Relaxed structures from a DFT study of the gas-phase insertion WF6 + SiF2 → W(SiF3)F5

They can include metastable forms and fragments. Learned potentials proposed many of the starting structures.

A free molecule (8 F, 1 Si and 1 W atoms, singlet), relaxed in ωB97X-D3(BJ):
10
pbc="F F F"
W 0.998 -0.186 0.428
F 0.442 1.465 1.081
F 2.684 0.573 0.555
F 1.065 -1.968 0.001
F 0.465 -0.838 2.057
F 1.253 0.097 -1.393
F -1.721 -0.989 -1.555
Si -1.352 0.15 -0.525
F -1.398 1.538 -1.271
F -2.437 0.156 0.622
